Relaxed structures from a DFT study of interstitial W in GaAlAs2 (P-4m2)

They can include metastable forms and reference structures, such as a clean host or a free molecule. Learned potentials proposed many of the starting structures, and made any amorphous part.

A periodic cell (12 Al, 24 As and 12 Ga atoms), relaxed in r2SCAN:
48
Lattice="-4.0142 -8.0284 -5.6691 4.0142 -8.0284 5.6691 -8.0284 4.0142 5.6691" pbc="T T T"
Al -2.007 -10.035 -2.833
Al -6.021 -6.021 -2.833
Al -2.005 -6.02 -2.833
As -2.007 -12.042 -1.425
As -6.021 -8.028 -1.425
As -2.009 -8.028 -1.425
As -6.024 -4.014 -1.425
As -2.007 -4.014 -1.425
Ga 0 -12.045 0.003
Ga -4.014 -8.03 0.003
Ga -0.001 -8.027 -0.001
Ga -8.028 -4.016 0.003
Ga -4.015 -4.013 -0.001
Ga 0 -4.016 0.003
As 0.001 -14.052 1.424
As -4.014 -10.038 1.424
As 0.001 -10.035 1.421
As -8.028 -6.023 1.424
As -4.014 -6.021 1.421
As 0 -6.024 1.424
As -8.028 -2.007 1.421
As -4.014 -2.009 1.424
As 0 -2.006 1.421
Al -6.021 -10.035 2.836
Al -2.005 -10.035 2.836
Al 2.007 -10.035 2.836
Al -6.02 -6.02 2.836
Al -2.007 -6.021 2.836
Al 2.009 -6.02 2.836
Al -6.021 -2.007 2.836
Al -2.005 -2.006 2.836
As -6.021 -12.042 4.245
As -6.024 -8.028 4.244
As -2.007 -8.028 4.244
As 2.005 -8.028 4.244
As -6.021 -4.014 4.244
As -2.01 -4.014 4.244
As -6.024 0 4.244
Ga -4.015 -8.027 5.668
Ga 0 -8.03 5.672
Ga 4.013 -8.027 5.668
Ga -4.014 -4.016 5.672
Ga -0.001 -4.013 5.668
Ga -4.015 0.001 5.668
As -4.014 -6.024 7.093
As 0 -6.021 7.09
As -4.014 -2.006 7.09
Al -2.005 -6.02 8.505

A periodic cell (12 Al, 24 As, 12 Ga and 1 W atoms, charge +4), relaxed in r2SCAN:
49
Lattice="-4.0142 -8.0284 -5.6691 4.0142 -8.0284 5.6691 -8.0284 4.0142 5.6691" pbc="T T T"
Al -6.042 -6.089 -2.827
Al -2.071 -10.098 -2.724
As -5.897 -4.021 -1.509
As -2 -12.102 -1.376
As -6.055 -8.03 -1.387
As -2.013 -8.01 -1.409
As -2.012 -3.873 -1.337
Ga -7.867 -4.084 -0.15
Ga -4.087 -8.04 0.026
Ga -4.02 -4.027 0.081
As 0.106 -14.152 1.431
As -0.011 -10.058 1.413
As -3.998 -10.049 1.398
As -4.036 -6.05 1.43
As -8.109 -5.992 1.416
As -0.022 -6.041 1.425
W -10.12 -3.813 1.403
As -8.037 -2.053 1.355
As -4.036 -2.006 1.436
As -0.019 -2.039 1.463
Al -5.994 -9.969 2.793
Al -2.015 -9.995 2.807
Al -6.042 -5.969 2.843
Al -2.024 -6.025 2.839
Al -6.023 -2.042 2.869
Al -2.064 -1.998 2.892
Al -9.84 -1.875 3.101
As -5.997 -11.99 4.237
As -6.018 -8.006 4.22
As -2.002 -8.027 4.238
As 1.902 -8.007 4.186
As -2.004 -4.024 4.232
As -6.035 -0.007 4.228
As -5.993 -4.021 4.271
Ga -7.988 -7.987 5.614
Ga -4.013 -8.008 5.607
Ga -0.048 -8.037 5.7
Ga -7.961 -4.012 5.673
Ga -3.974 -4.028 5.667
Ga -0.033 -4.014 5.665
Ga -7.975 -0.042 5.676
Ga -4.073 -0.03 5.669
As -3.978 -6.039 7.089
As 0.02 -6.012 7.076
As -3.995 -2.029 7.089
Al -6.002 -6.005 8.435
Al -1.983 -6.045 8.503
Al -6.01 -1.981 8.451
Ga -4.142 -4.249 11.135

A periodic cell (12 Al, 24 As, 12 Ga and 1 W atoms, charge +4, atomic moments summing to 1.4 μB), relaxed in r2SCAN:
49
Lattice="-4.0142 -8.0284 -5.6691 4.0142 -8.0284 5.6691 -8.0284 4.0142 5.6691" pbc="T T T"
Al -2.01 -10.024 -2.817
Al -6.12 -6.01 -2.738
Al -1.975 -6.039 -2.66
As -2.044 -12.044 -1.447
As -2.005 -8.07 -1.376
As -5.997 -8.04 -1.43
As -5.976 -3.98 -1.412
As -2.013 -3.995 -1.388
Ga -0.089 -11.861 -0.049
Ga -4.022 -8.027 0.009
Ga -0.008 -8.012 0.035
Ga -7.95 -4.152 -0.033
Ga -3.993 -4.024 0.041
Ga -0.007 -4.043 0.019
Ga -0.126 -0.152 0.005
As 0 -14.056 1.415
As -4.004 -10.032 1.412
As -8.05 -6.068 1.427
As -3.97 -6.037 1.414
As 0.003 -6.023 1.433
As -8.048 -2.004 1.435
As -3.991 -2.007 1.411
As -0.008 -10.008 1.472
As 0.003 -2.057 1.456
Al -6.022 -10.038 2.717
Al -5.993 -5.894 2.702
Al -2.037 -10.021 2.84
Al -1.988 -6 2.845
Al -2.01 -2.017 2.848
Al 1.997 -10.053 2.86
Al -5.879 -2.023 2.909
As -6.039 -12.085 4.227
As -6.034 -7.96 4.238
As -1.976 -8.023 4.234
As 1.974 -8.022 4.216
As -2.003 -4.01 4.247
As -6.045 -4.039 4.274
As -6.042 0.003 4.258
W -6.043 -10.037 5.648
Ga -3.928 -7.89 5.641
Ga -3.991 -4.003 5.645
Ga -3.992 -0.021 5.636
Ga 0.003 -8.041 5.682
Ga -0.017 -3.992 5.66
As -4.038 -5.979 7.114
As 0.04 -6.005 7.053
As -4.036 -2.008 7.073
Al -1.98 -6.155 8.382
Al -6.022 -2 8.488

A periodic cell (12 Al, 24 As, 12 Ga and 1 W atoms, charge +2, atomic moments summing to 1.6 μB), relaxed in r2SCAN:
49
Lattice="-4.0142 -8.0284 -5.6691 4.0142 -8.0284 5.6691 -8.0284 4.0142 5.6691" pbc="T T T"
Al -5.998 -6.102 -2.853
Al -2.057 -10.167 -2.712
Al -1.935 -5.908 -2.711
As -1.995 -8.023 -1.462
As -5.911 -4.044 -1.51
As -2.001 -12.142 -1.362
As -6.055 -8.046 -1.406
As -2 -3.936 -1.368
Ga -7.893 -4.024 -0.174
Ga -4.042 -8.067 -0.026
Ga -4.002 -4.035 0.044
As 0.086 -14.094 1.431
As -4.001 -10.062 1.394
As 0.004 -10.06 1.382
As -4.024 -6.063 1.397
As -8.096 -6.01 1.41
As -0.014 -6.04 1.402
W -10.053 -4.02 1.373
As -8.043 -2.039 1.384
As -4.027 -2.022 1.425
As -0.01 -2.041 1.473
Al -6.003 -10.016 2.801
Al -1.996 -10.031 2.791
Al -6.032 -6.009 2.815
Al -2.019 -6.046 2.822
Al -6.029 -2.051 2.845
Al -2.048 -2.023 2.886
As -6.025 -12.056 4.189
As -2.01 -8.055 4.221
As -6.022 -8.029 4.199
As 1.925 -8.047 4.198
As -1.998 -4.051 4.235
As -5.995 -4.038 4.237
As -6.04 -0.03 4.223
Ga 3.893 -8.125 5.541
Ga -7.972 -8.055 5.646
Ga -4.024 -8.036 5.611
Ga -7.978 -4.027 5.642
Ga -0.047 -8.054 5.68
Ga -0.024 -4.054 5.686
Ga -3.989 -4.038 5.66
Ga -7.994 -0.014 5.67
Ga -4.064 -0.032 5.652
As -4.003 -6.052 7.069
As 0.016 -6.056 7.093
As -4.011 -2.029 7.081
Al -2.003 -6.076 8.486
Al -6.014 -6.032 8.452
Al -6.023 -2.022 8.464

A periodic cell (12 Al, 24 As, 12 Ga and 1 W atoms), relaxed in r2SCAN:
49
Lattice="-4.0142 -8.0284 -5.6691 4.0142 -8.0284 5.6691 -8.0284 4.0142 5.6691" pbc="T T T"
Al -2.006 -10.118 -2.765
Al -5.998 -6.056 -2.836
Al -1.982 -5.926 -2.776
As -1.987 -8.009 -1.467
As -2.01 -12.083 -1.367
As -6.037 -8.032 -1.415
As -5.974 -4.021 -1.447
As -1.99 -3.968 -1.366
Ga -7.958 -4.018 -0.093
Ga -4.008 -8.032 -0.035
Ga -3.997 -4.016 0.043
W -10.032 -4.012 1.343
As -4.01 -10.029 1.409
As 0.01 -10.028 1.417
As -8.074 -6.065 1.441
As -4.018 -6.039 1.422
As 0.001 -6.025 1.412
As -8.048 -1.975 1.42
As -4.019 -2.007 1.441
As 0.045 -14.011 1.461
As 0.015 -2.022 1.469
Al -6.018 -10.019 2.821
Al -2.006 -10.02 2.821
Al -6.044 -6.012 2.819
Al -2.003 -6.028 2.834
Al -6.043 -2.025 2.838
Al -2.002 -2.002 2.862
As -6.053 -12.046 4.163
As -6.032 -8.019 4.219
As -2.015 -8.031 4.246
As 1.964 -8.026 4.232
As -6.009 -4.022 4.236
As -1.999 -4.023 4.246
As -6.029 -0.016 4.231
Ga -4.043 -8.025 5.645
Ga 3.937 -8.029 5.606
Ga -7.996 -8.029 5.676
Ga -0.026 -8.037 5.686
Ga -8.005 -4.015 5.652
Ga -4.003 -4.022 5.67
Ga -0.011 -4.036 5.701
Ga -7.989 0.018 5.694
Ga -4.046 -0.009 5.658
As -4.008 -6.031 7.078
As 0.006 -6.046 7.109
As -4.017 -2.012 7.08
Al -2.005 -6.05 8.502
Al -6.005 -6.028 8.496
Al -6.018 -1.996 8.493

A periodic cell (12 Al, 24 As, 12 Ga and 1 W atoms, charge -2), relaxed in r2SCAN:
49
Lattice="-4.0142 -8.0284 -5.6691 4.0142 -8.0284 5.6691 -8.0284 4.0142 5.6691" pbc="T T T"
Al -5.972 -6.09 -2.825
Al -1.994 -6.005 -2.76
Al -2.028 -10.029 -2.737
As -5.941 -4.021 -1.46
As -2.017 -12.063 -1.386
As -5.956 -8.03 -1.361
As -1.995 -8.002 -1.404
As -1.983 -3.988 -1.383
Ga -7.932 -4.035 -0.118
Ga -3.905 -8.021 0.127
Ga -0.04 -8.01 0.088
Ga -3.987 -3.995 0.053
W -10.027 -4.016 1.256
As -4.034 -10.096 1.424
As 0.02 -10.074 1.41
As -8.106 -6.08 1.429
As -0.012 -5.955 1.425
As -8.068 -1.977 1.402
As 0.054 -14.03 1.45
As -4.062 -5.954 1.474
As -4.016 -2.016 1.461
As 0.01 -1.994 1.457
Al -6.042 -10.074 2.796
Al -2.005 -10.027 2.801
Al -6.097 -5.977 2.838
Al -2.018 -6.001 2.836
Al 1.998 -5.994 2.824
Al -6.067 -2.041 2.835
Al -1.978 -1.972 2.884
As -6.011 -12.061 4.153
As -6.036 -8.041 4.183
As -1.986 -8.029 4.215
As 1.965 -8.034 4.183
As -6.021 0.001 4.2
As -6.083 -4.012 4.284
As -2.01 -4.012 4.258
Ga -4.024 -8.042 5.618
Ga 3.937 -8.028 5.562
Ga -4.015 -0.01 5.637
Ga -7.995 -8.06 5.662
Ga 0.012 -8.051 5.698
Ga -0.024 -4.056 5.707
Ga -4.036 -4.024 5.662
Ga -7.977 0.057 5.684
As -4.016 -6.037 7.046
As 0.028 -6.055 7.098
As -4.042 -2.022 7.06
Al -6.002 -6.05 8.487
Al -2.002 -6.023 8.458

A periodic cell (12 Al, 24 As, 12 Ga and 1 W atoms, charge -2, atomic moments summing to 1.3 μB), relaxed in r2SCAN:
49
Lattice="-4.0142 -8.0284 -5.6691 4.0142 -8.0284 5.6691 -8.0284 4.0142 5.6691" pbc="T T T"
Al -2.03 -10.079 -2.836
Al -6.16 -5.923 -2.728
As -2.007 -8.037 -1.474
As -2.021 -4.105 -1.471
As -2.057 -12.07 -1.414
As -6.012 -8 -1.424
As -6.102 -3.963 -1.263
Ga -0.072 -11.992 0.037
Ga -8.016 -8.023 -0.004
Ga -3.974 -8.004 -0.006
Ga -0.027 -8.025 0.002
Ga -11.829 -4.061 0.027
Ga -0.027 -4.059 -0.027
Ga -3.989 -3.991 -0.026
Ga -4.045 -12.036 0.06
Ga -8.147 -3.996 0.261
As -4.033 -9.978 1.417
As -4.005 -6.002 1.424
As 0.014 -6.027 1.426
As -0.006 -2.075 1.407
As -3.978 -1.998 1.414
As -0.217 -13.911 1.484
As -0.038 -10.008 1.454
As -8.017 -6.09 1.477
As -7.98 -1.628 1.535
Al -10.117 -2.107 2.676
Al 1.981 -10.08 2.848
Al -6.005 -6.021 2.848
Al -1.993 -5.995 2.825
Al -5.983 -2.024 2.822
Al -1.988 -1.99 2.834
Al -2.057 -10.06 2.878
Al -6.028 -10.045 2.865
Al 2.024 -6.068 2.866
As -5.507 -12.158 3.779
As -1.942 -8.004 4.209
As -6.036 -4.014 4.246
As 2.121 -8.085 4.263
As -6.049 -7.991 4.255
As -2.022 -3.993 4.259
As -6.016 -0.047 4.262
Ga 0.092 -8.03 5.648
Ga -3.951 -7.897 5.586
W -6.005 -10.377 5.658
Ga -4.024 -3.943 5.693
As -4.097 -5.962 7.035
As -0.058 -6.063 7.077
As -4.013 -1.967 7.108
Al -2.125 -6.145 8.442

A periodic cell (12 Al, 24 As, 12 Ga and 1 W atoms, charge -1, atomic moments summing to 0.5 μB), relaxed in r2SCAN:
49
Lattice="-4.0142 -8.0284 -5.6691 4.0142 -8.0284 5.6691 -8.0284 4.0142 5.6691" pbc="T T T"
Al -5.986 -6.073 -2.828
Al -1.988 -5.965 -2.761
Al -2.014 -10.076 -2.746
As -5.958 -4.022 -1.451
As -2.013 -12.076 -1.374
As -6.003 -8.033 -1.385
As -1.986 -8.008 -1.439
As -1.99 -3.977 -1.371
Ga -7.951 -4.024 -0.112
Ga -3.959 -8.022 0.035
Ga -0.004 -8.019 0.035
Ga -3.995 -4.004 0.054
W -10.028 -4.013 1.3
As -4.021 -10.057 1.413
As 0.016 -10.053 1.416
As -8.09 -6.069 1.435
As -4.038 -5.998 1.448
As -0.004 -5.993 1.426
As -8.058 -1.975 1.412
As 0.05 -14.02 1.461
As -4.017 -2.007 1.451
As 0.016 -2.01 1.466
Al -6.03 -10.046 2.8
Al -2.006 -10.027 2.811
Al -6.069 -5.994 2.828
Al -2.011 -6.011 2.837
Al -6.055 -2.029 2.838
Al -1.99 -1.988 2.872
As -6.033 -12.052 4.147
As -6.036 -8.033 4.199
As -2 -8.031 4.23
As 1.972 -8.032 4.208
As -6.033 -0.003 4.218
As -6.043 -4.016 4.259
As -2.003 -4.016 4.256
Ga -4.036 -8.037 5.628
Ga 3.944 -8.029 5.584
Ga -4.04 -0.005 5.648
Ga -7.996 -8.047 5.67
Ga -0.004 -8.043 5.687
Ga -4.017 -4.024 5.666
Ga -0.016 -4.046 5.706
Ga -7.99 0.034 5.694
As 0.018 -6.053 7.102
As -4.013 -6.039 7.058
As -4.03 -2.014 7.065
Al -6.003 -6.041 8.492
Al -2.005 -6.037 8.474
Al -6.02 -1.988 8.496

A periodic cell (12 Al, 24 As, 12 Ga and 1 W atoms, charge +1, atomic moments summing to 0.8 μB), relaxed in r2SCAN:
49
Lattice="-4.0142 -8.0284 -5.6691 4.0142 -8.0284 5.6691 -8.0284 4.0142 5.6691" pbc="T T T"
Al -6.006 -6.091 -2.858
Al -2.034 -10.183 -2.766
As -1.993 -8.03 -1.507
As -5.954 -4.043 -1.484
As -1.994 -12.129 -1.354
As -6.055 -8.049 -1.418
As -2 -3.967 -1.37
Ga -4.025 -8.069 -0.051
Ga -7.918 -4.008 -0.105
Ga -4.006 -4.037 0.033
W -10.038 -4.027 1.336
As 0.069 -14.07 1.436
As -4.006 -10.057 1.393
As 0.005 -10.044 1.391
As -8.083 -6.051 1.419
As -4.01 -6.068 1.391
As 0.001 -6.05 1.398
As -8.027 -1.982 1.394
As -4.025 -2.026 1.423
As -0.002 -2.058 1.473
Al -6.002 -10.033 2.815
Al -2.002 -10.035 2.799
Al -6.028 -6.018 2.796
Al -2.005 -6.046 2.815
Al -6.028 -2.042 2.834
Al -2.034 -2.024 2.866
Al -9.966 -1.89 2.884
As -6.049 -12.063 4.193
As 1.941 -8.05 4.22
As -6.023 -8.027 4.198
As -2.014 -8.049 4.223
As -5.998 -4.04 4.223
As -2.001 -4.048 4.233
As -6.032 -0.035 4.228
Ga 3.895 -8.109 5.597
Ga -4.032 -8.019 5.616
Ga -7.996 -4.029 5.626
Ga -0.046 -8.054 5.68
Ga -7.965 -8.046 5.671
Ga -0.019 -4.057 5.687
Ga -3.997 -4.037 5.661
Ga -7.993 -0.016 5.679
Ga -4.058 -0.038 5.663
As -0.003 -6.058 7.1
As -4.012 -6.043 7.072
As -4.008 -2.038 7.085
Al -2.017 -6.071 8.5
Al -6.015 -6.039 8.474
Al -6.016 -2.022 8.482

A periodic cell (12 Al, 24 As, 12 Ga and 1 W atoms, charge +3, atomic moments summing to 2.4 μB), relaxed in r2SCAN:
49
Lattice="-4.0142 -8.0284 -5.6691 4.0142 -8.0284 5.6691 -8.0284 4.0142 5.6691" pbc="T T T"
Al -6.015 -6.08 -2.838
Al -1.997 -10.194 -2.686
Al -1.967 -5.852 -2.694
As -2.001 -8.015 -1.467
As -5.896 -4.016 -1.514
As -6.052 -8.023 -1.398
As -2.009 -12.153 -1.335
As -1.987 -3.893 -1.342
Ga -7.849 -4.044 -0.154
Ga -4.062 -8.039 -0.003
Ga -4.002 -4.01 0.058
As 0.072 -14.069 1.438
As -4.009 -10.042 1.407
As -0.004 -10.033 1.396
As -8.074 -6.016 1.421
As -4.014 -6.037 1.404
As -0.029 -6.024 1.406
W -10.026 -4.011 1.392
As -8.048 -2.042 1.402
As -4.019 -1.997 1.428
As 0.029 -1.963 1.455
Al -6.012 -10 2.82
Al -2.006 -9.995 2.8
Al -6.008 -5.996 2.831
Al -2.024 -6.029 2.842
Al -6.006 -2.051 2.859
Al -2.038 -1.987 2.884
As -6.039 -12.048 4.244
As -6.025 -8.014 4.215
As -2.033 -8.035 4.247
As 1.877 -8.02 4.197
As -5.986 -4.03 4.25
As -1.991 -4.02 4.23
As -6.033 -0.028 4.235
Ga 3.838 -8.03 5.531
Ga -4.045 -8.003 5.636
Ga -7.967 -4.012 5.648
Ga -7.97 -8.015 5.657
Ga -0.075 -8.022 5.705
Ga -3.977 -4.021 5.663
Ga -0.04 -4.027 5.697
Ga -7.973 0 5.687
Ga -4.058 -0.044 5.656
As -3.996 -6.022 7.092
As 0.009 -6.021 7.107
As -4.011 -2.026 7.097
Al -1.997 -6.071 8.509
Al -6.016 -6.004 8.456
Al -6.034 -2.008 8.457

A periodic cell (24 Al, 48 As, 24 Ga and 1 W atoms, charge +2, atomic moments summing to 1.6 μB), relaxed in r2SCAN:
97
Lattice="8.0284 0 -11.3381 4.0142 12.0426 -5.6691 8.0284 4.0142 11.3381" pbc="T T T"
As 10.028 8.032 -12.754
As 14.055 12.055 -12.799
As 10.01 12.04 -12.745
Ga 8.068 4.032 -11.351
Ga 12.009 12.041 -11.352
Ga 12.018 8.017 -11.319
As 8.089 2 -9.892
As 8.034 6.018 -9.912
As 12.042 6.008 -9.903
As 8.019 10.036 -9.915
As 12.054 10.039 -9.926
As 16.045 14.053 -9.918
Al 6.027 1.983 -8.489
Al 10.033 6.065 -8.504
Al 10.037 10.02 -8.532
Al 14.05 10.04 -8.496
Al 10.06 2.161 -8.363
As 6.029 4.008 -7.102
As 6.017 8.014 -7.108
As 14.047 8.034 -7.088
As 10.028 8.06 -7.069
As 14.063 12.049 -7.091
As 6.048 12.056 -7.112
As 10.154 12.051 -7.147
As 10.042 4.125 -7.005
Ga 8.184 12.068 -5.814
Ga 19.94 15.991 -5.769
Ga 7.995 8.035 -5.682
Ga 12.048 8.035 -5.664
Ga 16.057 12.038 -5.664
Ga 7.997 4.041 -5.642
Ga 12.079 4.038 -5.628
Ga 12.101 12.05 -5.628
As 4.017 2.019 -4.258
As 8.045 2.01 -4.263
As 4.013 6.016 -4.254
W 5.998 12.057 -4.292
As 12.052 6.042 -4.226
As 8.018 6.051 -4.227
As 3.998 9.985 -4.224
As 12.031 10.034 -4.237
As 16.037 10.037 -4.247
As 7.982 10.087 -4.238
As 16.048 14.042 -4.243
As 12.023 14.066 -4.24
Al 6.029 2.038 -2.867
Al 18.051 10.062 -2.858
Al 10.035 2.014 -2.825
Al 6.007 6.01 -2.833
Al 10.037 6.031 -2.829
Al 14.069 6.061 -2.842
Al 14.044 10.033 -2.818
Al 10.034 10.066 -2.813
Al 10.031 14.042 -2.808
Al 14.038 14.054 -2.83
Al 18.03 14.061 -2.804
Al 5.951 9.919 -2.744
As 13.971 4.017 -1.468
As 2.012 4.041 -1.447
As 6.02 4.007 -1.413
As 10.028 4.024 -1.421
As 6.033 7.967 -1.353
As 10.024 8.041 -1.429
As 14.065 8.029 -1.394
As 14.047 12.047 -1.426
As 10.057 12.053 -1.404
Ga 3.993 4.027 -0.026
Ga 8.029 4.027 0.005
Ga 12.005 4.014 0.032
Ga 8.059 8.027 0.039
Ga 12.037 8.041 -0.006
Ga 12.069 12.042 0.017
Ga 16.042 12.04 -0.004
Ga 8.064 12.054 -0.002
As 3.974 1.995 1.428
As 8.045 6.018 1.441
As 12.061 6.035 1.417
As 12.035 10.035 1.423
As 8.018 10.052 1.42
As 12.041 14.059 1.417
Al 6.029 6.032 2.838
Al 10.056 6.022 2.843
Al 10.03 10.041 2.832
Al 14.046 10.018 2.817
Al 10.033 14.021 2.813
Al 14.04 14.022 2.828
As 6.013 4.023 4.244
As 10.031 4.015 4.247
As 10.023 8.034 4.238
As 10.029 12.043 4.249
Ga 12.032 8.033 5.643
Ga 12.049 12.005 5.631
Ga 8.026 4.018 5.658
Ga 12.014 4.016 5.681
Ga 8.025 8.036 5.667
As 8.036 6.021 7.083
Al 10.045 6.064 8.485

A periodic cell (24 Al, 48 As and 24 Ga atoms), relaxed in r2SCAN:
96
Lattice="8.0284 0 -11.3381 4.0142 12.0426 -5.6691 8.0284 4.0142 11.3381" pbc="T T T"
Al 10.036 10.036 -14.173
As 10.034 8.03 -12.76
As 10.035 12.043 -12.76
As 14.048 12.044 -12.76
Ga 8.027 8.029 -11.337
Ga 12.042 8.029 -11.34
Ga 8.027 12.04 -11.338
Ga 12.041 12.043 -11.337
As 8.029 2.006 -9.917
As 8.03 6.02 -9.917
As 12.043 6.021 -9.917
As 8.03 10.035 -9.915
As 12.044 10.034 -9.917
As 16.058 14.049 -9.917
Al 6.022 2.007 -8.504
Al 10.036 2.008 -8.504
Al 6.023 6.022 -8.503
Al 10.037 6.021 -8.504
Al 6.021 10.036 -8.503
Al 10.038 10.036 -8.503
Al 14.051 10.036 -8.504
As 6.021 4.015 -7.091
As 10.035 4.015 -7.091
As 6.02 8.029 -7.091
As 10.035 8.029 -7.091
As 14.049 8.029 -7.091
As 6.021 12.043 -7.091
As 10.034 12.044 -7.091
As 14.05 12.043 -7.091
Ga 8.027 4.012 -5.669
Ga 12.041 4.014 -5.668
Ga 4.012 8.029 -5.668
Ga 8.027 8.029 -5.67
Ga 12.041 8.026 -5.669
Ga 4.013 12.041 -5.669
Ga 8.027 12.043 -5.668
Ga 12.042 12.043 -5.67
Ga 16.056 12.041 -5.669
As 4.015 2.006 -4.248
As 8.029 2.007 -4.246
As 4.016 6.02 -4.248
As 8.029 6.021 -4.247
As 12.044 6.021 -4.246
As 4.015 10.035 -4.245
As 8.03 10.035 -4.248
As 12.043 10.035 -4.248
As 16.058 10.035 -4.246
As 12.044 14.049 -4.248
As 16.057 14.049 -4.248
Al 2.008 2.007 -2.835
Al 6.021 2.008 -2.834
Al 10.038 2.008 -2.834
Al 2.009 6.022 -2.834
Al 6.022 6.021 -2.835
Al 10.036 6.022 -2.834
Al 14.052 6.022 -2.834
Al 6.023 10.036 -2.834
Al 10.037 10.036 -2.835
Al 14.05 10.036 -2.834
Al 14.051 14.05 -2.835
As 2.007 4.015 -1.422
As 6.021 4.015 -1.422
As 10.034 4.015 -1.422
As 14.05 4.015 -1.422
As 6.021 8.029 -1.422
As 10.035 8.029 -1.422
As 14.048 8.029 -1.422
As 10.036 12.043 -1.422
As 14.049 12.043 -1.422
Ga 4.013 4.012 0
Ga 8.027 4.015 0.001
Ga 12.041 4.015 -0.001
Ga 8.027 8.026 0
Ga 12.041 8.029 0.001
Ga 16.056 8.029 -0.001
Ga 8.027 12.043 -0.001
Ga 12.041 12.04 0
As 4.015 2.007 1.423
As 8.03 6.021 1.424
As 12.044 6.02 1.421
As 8.029 10.035 1.421
As 12.044 10.035 1.424
As 12.043 14.049 1.422
Al 6.024 2.008 2.835
Al 6.021 6.022 2.835
Al 10.038 6.022 2.835
Al 10.036 10.036 2.835
Al 10.037 14.05 2.834
As 6.02 4.015 4.247
As 10.036 4.015 4.247
As 10.034 8.029 4.247
As 10.035 12.043 4.247
Ga 8.027 4.014 5.668
Ga 8.027 8.029 5.67
Ga 12.041 8.028 5.668
As 8.03 6.02 7.091

A periodic cell (24 Al, 48 As, 24 Ga and 1 W atoms), relaxed in r2SCAN:
97
Lattice="8.0284 0 -11.3381 4.0142 12.0426 -5.6691 8.0284 4.0142 11.3381" pbc="T T T"
Al 10.05 10.054 -14.174
As 10.032 8.042 -12.769
As 10.022 12.049 -12.763
As 14.05 12.047 -12.802
Ga 8.047 4.023 -11.357
Ga 12.033 12.049 -11.372
Ga 12.021 8.027 -11.324
As 8.052 2.05 -9.896
As 8.031 6.025 -9.93
As 12.032 6.018 -9.915
As 8.021 10.034 -9.929
As 12.038 10.052 -9.928
As 16.054 14.046 -9.92
Al 6.037 2.001 -8.505
Al 10.035 2.097 -8.455
Al 10.029 6.029 -8.505
Al 10.028 10.027 -8.523
Al 14.045 10.045 -8.516
As 6.017 12.05 -7.164
As 6.021 4.017 -7.102
As 6.024 8.02 -7.112
As 10.032 8.036 -7.095
As 14.04 8.039 -7.104
As 10.086 12.047 -7.112
As 14.055 12.049 -7.097
As 10.033 4.06 -7.042
Ga 8.009 4.023 -5.654
Ga 12.056 4.024 -5.651
Ga 4.038 8.031 -5.684
Ga 8.012 8.032 -5.686
Ga 12.038 8.03 -5.676
Ga 8.115 12.05 -5.748
Ga 16.061 12.047 -5.676
Ga 12.072 12.05 -5.647
As 4.006 2.022 -4.265
As 8.023 2.002 -4.256
As 4.017 6.027 -4.261
As 16.05 10.043 -4.255
W 6.023 12.049 -4.329
As 8.018 6.034 -4.247
As 12.046 6.032 -4.238
As 4.039 10.004 -4.224
As 8.001 10.001 -4.221
As 12.034 10.033 -4.247
As 16.062 14.049 -4.245
As 12.034 14.062 -4.241
Al 6.011 2.025 -2.854
Al 18.064 10.058 -2.854
Al 10.03 2.011 -2.842
Al 6.015 6.022 -2.836
Al 10.028 6.03 -2.838
Al 14.061 6.052 -2.845
Al 6.021 9.953 -2.784
Al 14.045 10.041 -2.839
Al 10.019 10.05 -2.837
Al 14.049 14.056 -2.838
As 2.008 4.038 -1.446
As 6.015 4.015 -1.426
As 10.026 4.019 -1.429
As 13.995 4.02 -1.449
As 6.018 7.99 -1.371
As 10.033 8.037 -1.428
As 14.053 8.041 -1.419
As 10.039 12.046 -1.428
As 14.044 12.049 -1.431
Ga 15.968 4.018 -0.08
Ga 3.995 4.022 -0.018
Ga 8.02 4.019 -0.004
Ga 12.011 4.019 0.019
Ga 8.043 8.023 0.019
Ga 12.037 8.032 -0.007
Ga 8.031 12.048 -0.029
Ga 12.044 12.041 -0.007
Ga 16.052 12.045 -0.014
As 3.989 2.053 1.445
As 8.032 6.015 1.432
As 12.049 6.031 1.426
As 8.026 10.048 1.412
As 12.038 10.036 1.415
As 12.046 14.05 1.406
Al 6.004 2.003 2.835
Al 6.014 6.025 2.83
Al 10.041 6.024 2.838
Al 10.031 10.045 2.827
Al 14.052 10.029 2.816
Al 10.042 14.032 2.817
Al 14.047 14.039 2.827
As 6.016 4.018 4.242
As 10.033 4.017 4.248
As 10.026 8.038 4.237
As 10.043 12.045 4.247
Ga 12.038 8.04 5.648
Ga 8.021 4.021 5.66
Ga 12.032 4.017 5.671
Ga 8.017 8.04 5.656
As 8.032 6.034 7.076
Al 10.034 6.046 8.494
